Relaxed structures from a DFT study of C on Si's site next to a vacancy of Si in SiC (P63mc); 4H polytype, on the hexagonal site of Si and the quasi-cubic site of Si

They can include metastable forms, forms that only their symmetry keeps from distorting, and reference structures, such as a clean host or a free molecule. Many lattices were held, and may come from another functional. Learned potentials proposed many of the starting structures, and made any amorphous part.

A supercell with the defect (81 C and 78 Si atoms, charge -2, net moment 2 μB), relaxed in HSE06:
159
Lattice="-6.1558 10.6622 0 7.6948 -2.6655 -10.0772 -12.3116 -5.3311 0" pbc="T T T"
Si 0.007 -5.374 -10.074
Si -1.539 -2.667 -10.076
Si -6.151 0.019 -10.068
Si -3.088 0.017 -10.058
C -6.154 -5.331 -8.194
C -3.077 -5.331 -8.189
C -7.698 -2.666 -8.189
C -4.616 -2.666 -8.188
C -1.535 -2.664 -8.185
C 1.538 -2.668 -8.192
C 4.616 -2.664 -8.186
C -9.236 0 -8.189
C -6.156 -0.001 -8.176
C -3.077 -0.004 -8.171
C -0.001 0 -8.191
C 3.082 -0.002 -8.184
C -10.775 2.663 -8.188
C -7.693 2.667 -8.181
C -1.566 2.671 -8.231
C 1.535 2.665 -8.191
C -6.158 5.328 -8.178
C -3.086 5.305 -8.233
C -0.003 5.329 -8.188
C -4.616 2.658 -8.031
Si -4.614 -6.219 -7.564
Si -6.155 -3.553 -7.562
Si -3.077 -3.555 -7.563
Si 0 -3.568 -7.56
Si -7.69 -0.882 -7.559
Si -1.545 -0.886 -7.555
Si 1.539 -0.892 -7.56
Si -9.223 1.781 -7.563
Si -6.117 1.801 -7.564
Si -3.126 1.798 -7.569
Si -0.022 1.786 -7.581
Si 3.075 1.777 -7.558
Si -7.692 4.438 -7.552
Si -4.622 4.384 -7.577
Si -1.558 4.432 -7.58
Si 1.536 4.444 -7.561
Si -3.082 7.085 -7.581
Si -0.001 7.105 -7.56
Si -4.619 -0.887 -7.549
Si 4.627 -0.885 -7.547
C -9.232 -3.554 -5.664
C -6.153 -3.552 -5.672
C -3.075 -3.553 -5.67
C -10.776 -0.889 -5.663
C -7.7 -0.891 -5.664
C -1.532 -0.892 -5.658
C 1.548 -0.887 -5.665
C -12.312 1.777 -5.665
C -9.239 1.775 -5.665
C -0.001 1.78 -5.675
C -10.77 4.444 -5.673
C -1.547 4.438 -5.67
C -6.155 7.112 -5.661
C -3.072 7.11 -5.676
C -7.666 -6.204 -5.64
C -4.617 -0.905 -5.636
C -6.183 1.762 -5.638
C -3.055 1.757 -5.642
C -7.709 4.45 -5.637
C -4.621 4.471 -5.646
Si -4.618 2.666 -5.084
Si -9.218 -5.329 -5.031
Si -6.111 -5.305 -4.999
Si -7.69 -2.664 -5.039
Si -4.614 -2.694 -5.019
Si -1.535 -2.665 -5.041
Si -9.233 0.002 -5.039
Si -6.16 -0.001 -5.03
Si -3.072 -0.004 -5.031
Si 0.006 0.003 -5.043
Si -13.844 2.675 -5.039
Si -10.77 2.668 -5.043
Si -7.699 2.664 -5.031
Si -1.543 2.658 -5.038
Si 1.54 2.665 -5.042
Si -9.256 5.347 -5.02
Si -6.156 5.335 -5.034
Si -3.086 5.335 -5.039
Si -0.007 5.33 -5.043
Si -4.611 7.996 -5.044
C -9.188 -5.331 -3.156
C -7.687 -2.663 -3.165
C 0.016 0.002 -3.151
C -13.827 2.702 -3.158
C -10.769 2.669 -3.164
C -4.619 2.665 -3.16
C -7.688 7.999 -3.151
C -4.608 8 -3.151
C -4.606 -2.848 -3.109
C -10.766 -2.667 -3.149
C -12.313 0.003 -3.149
C -9.234 0 -3.149
C -6.143 -0.028 -3.141
C -3.087 -0.035 -3.141
C -7.714 2.69 -3.14
C -1.537 2.661 -3.144
C -6.19 5.336 -3.142
C -3.075 5.344 -3.145
C -12.117 5.445 -3.076
C -9.387 5.43 -3.109
C -10.726 6.247 -2.551
Si -10.738 -4.445 -2.508
Si -7.627 -4.426 -2.471
Si -12.307 -1.778 -2.516
Si -9.218 -1.782 -2.511
Si -6.144 -1.832 -2.515
Si -3.088 -1.825 -2.51
Si -13.841 0.916 -2.511
Si -10.771 0.9 -2.515
Si -7.695 0.888 -2.518
Si -4.616 0.884 -2.523
Si -1.538 0.875 -2.52
Si -15.369 3.566 -2.517
Si -12.266 3.61 -2.495
Si -9.274 3.591 -2.515
Si -6.159 3.556 -2.524
Si -3.081 3.556 -2.525
Si -7.74 6.233 -2.512
Si -4.627 6.224 -2.52
Si -6.148 8.886 -2.521
C -10.589 6.326 -0.985
C -12.308 3.387 -0.683
C -13.967 6.289 -0.678
C -10.786 -4.451 -0.616
C -12.309 -1.775 -0.621
C -9.233 -1.763 -0.618
C -6.169 -1.775 -0.628
C -13.86 0.885 -0.616
C -10.766 0.888 -0.619
C -7.693 0.89 -0.623
C -4.62 0.888 -0.623
C -1.544 0.887 -0.624
C -9.237 3.543 -0.626
C -15.393 3.554 -0.621
C -6.154 3.553 -0.622
C -3.08 3.55 -0.625
C -7.691 6.217 -0.621
C -4.618 6.219 -0.623
C -9.235 8.891 -0.619
C -6.161 8.882 -0.624
Si -9.279 5.326 -0.068
Si -10.802 7.961 -0.07
Si -10.764 -2.672 -0.005
Si -12.312 0.007 -0.003
Si -6.161 -0.009 -0.008
Si -3.082 -0.001 -0.003
Si -0.004 -0.001 -0.003
Si -16.926 2.669 -0.004
Si -7.7 2.665 -0.006
Si -4.617 2.661 -0.002
Si -1.538 2.666 -0.007
Si -15.351 5.343 -0.004
Si -6.158 5.331 -0.005
Si -3.081 5.329 -0.004
Si -7.703 7.992 -0.001

A supercell with the defect (81 C and 78 Si atoms, charge -2), relaxed in HSE06:
159
Lattice="-6.1558 10.6622 0 7.6948 -2.6655 -10.0772 -12.3116 -5.3311 0" pbc="T T T"
Si -1.54 -2.666 -10.076
Si -6.161 0.018 -10.063
Si -3.077 0.009 -10.051
C -6.155 -5.331 -8.193
C -3.078 -5.331 -8.189
C -7.698 -2.666 -8.188
C -4.617 -2.666 -8.188
C -1.535 -2.664 -8.184
C 1.537 -2.669 -8.193
C 4.615 -2.665 -8.185
C -9.236 0 -8.189
C -6.157 -0.002 -8.175
C -3.074 -0.006 -8.168
C 0 0 -8.19
C 3.082 -0.002 -8.184
C -10.777 2.663 -8.188
C -7.694 2.668 -8.182
C -1.564 2.67 -8.23
C 1.536 2.665 -8.191
C -6.159 5.328 -8.181
C -3.087 5.304 -8.234
C -0.003 5.329 -8.188
C -4.612 2.652 -8.043
Si -4.614 -6.219 -7.563
Si -6.155 -3.554 -7.561
Si -3.076 -3.556 -7.564
Si 0 -3.57 -7.562
Si -7.691 -0.883 -7.558
Si -1.542 -0.889 -7.553
Si 1.539 -0.893 -7.56
Si -9.223 1.783 -7.564
Si -6.118 1.801 -7.568
Si -3.123 1.796 -7.569
Si -0.02 1.785 -7.58
Si 3.075 1.777 -7.557
Si -7.692 4.438 -7.554
Si -4.624 4.382 -7.585
Si -1.557 4.432 -7.58
Si 1.537 4.444 -7.561
Si -3.083 7.085 -7.581
Si -0.002 7.105 -7.56
Si -4.619 -0.888 -7.548
Si 4.627 -0.886 -7.546
C -9.232 -3.555 -5.664
C -6.153 -3.552 -5.67
C -3.075 -3.552 -5.67
C -10.776 -0.889 -5.663
C -7.7 -0.891 -5.664
C -1.531 -0.892 -5.657
C 1.548 -0.887 -5.665
C -12.312 1.776 -5.665
C -9.239 1.775 -5.665
C 0 1.78 -5.674
C -10.77 4.444 -5.672
C -1.547 4.438 -5.671
C -4.621 4.467 -5.652
C -6.155 7.111 -5.661
C -3.072 7.109 -5.676
C -7.666 -6.204 -5.638
C -4.617 -0.905 -5.636
C -6.181 1.763 -5.641
C -3.054 1.757 -5.643
C -7.71 4.451 -5.638
Si -4.617 2.665 -5.082
Si -9.218 -5.329 -5.029
Si -6.111 -5.304 -4.995
Si -7.69 -2.664 -5.037
Si -4.613 -2.694 -5.018
Si -1.534 -2.666 -5.041
Si -9.233 0.002 -5.039
Si -6.16 0 -5.031
Si -3.072 -0.004 -5.031
Si 0.008 0.003 -5.042
Si -13.844 2.675 -5.039
Si -10.77 2.668 -5.044
Si -7.698 2.664 -5.033
Si -1.542 2.658 -5.038
Si 1.541 2.665 -5.04
Si -9.256 5.347 -5.021
Si -6.155 5.334 -5.036
Si -3.087 5.334 -5.041
Si -0.007 5.33 -5.043
Si -4.611 7.996 -5.044
C -9.189 -5.331 -3.156
C -7.687 -2.662 -3.165
C 0.016 0.003 -3.151
C -13.826 2.702 -3.157
C -10.769 2.668 -3.163
C -4.619 2.665 -3.16
C -7.687 7.999 -3.15
C -4.607 8 -3.151
C -4.605 -2.848 -3.109
C -10.765 -2.666 -3.148
C -12.313 0.002 -3.149
C -9.234 0 -3.149
C -6.143 -0.028 -3.142
C -3.088 -0.035 -3.141
C -7.713 2.69 -3.142
C -1.537 2.661 -3.144
C -6.188 5.336 -3.143
C -3.075 5.344 -3.146
C -12.119 5.447 -3.072
C -9.385 5.43 -3.109
C -10.724 6.247 -2.553
Si -10.737 -4.444 -2.505
Si -7.635 -4.421 -2.454
Si -12.307 -1.778 -2.515
Si -9.218 -1.782 -2.508
Si -6.145 -1.832 -2.515
Si -3.087 -1.825 -2.51
Si -13.841 0.914 -2.512
Si -10.77 0.899 -2.516
Si -7.695 0.888 -2.518
Si -4.616 0.884 -2.523
Si -1.538 0.875 -2.519
Si -15.37 3.568 -2.516
Si -12.266 3.613 -2.503
Si -9.272 3.59 -2.516
Si -6.159 3.556 -2.524
Si -3.08 3.556 -2.525
Si -7.738 6.233 -2.513
Si -4.627 6.224 -2.52
Si -6.148 8.887 -2.521
C -10.578 6.33 -0.987
C -12.305 3.369 -0.682
C -13.967 6.289 -0.675
C -10.794 -4.451 -0.614
C -12.31 -1.774 -0.621
C -9.236 -1.755 -0.616
C -6.172 -1.776 -0.629
C -13.859 0.887 -0.617
C -10.768 0.889 -0.619
C -7.694 0.891 -0.623
C -4.622 0.888 -0.623
C -1.548 0.888 -0.623
C -9.235 3.544 -0.625
C -15.393 3.559 -0.621
C -6.154 3.554 -0.622
C -3.081 3.552 -0.625
C -7.689 6.217 -0.622
C -4.618 6.221 -0.623
C -9.235 8.89 -0.619
C -6.162 8.883 -0.624
Si -9.271 5.326 -0.065
Si -10.805 7.966 -0.069
Si -10.764 -2.671 -0.006
Si -7.697 -2.718 -0.005
Si -12.313 0.007 -0.002
Si -6.163 -0.01 -0.009
Si -3.084 -0.001 -0.003
Si -0.006 0.001 -0.003
Si -16.926 2.672 -0.004
Si -7.697 2.665 -0.005
Si -4.617 2.661 -0.002
Si -1.539 2.666 -0.007
Si -6.156 5.332 -0.005
Si -3.081 5.33 -0.004
Si -15.345 5.357 -0.011
Si -7.703 7.993 -0.001
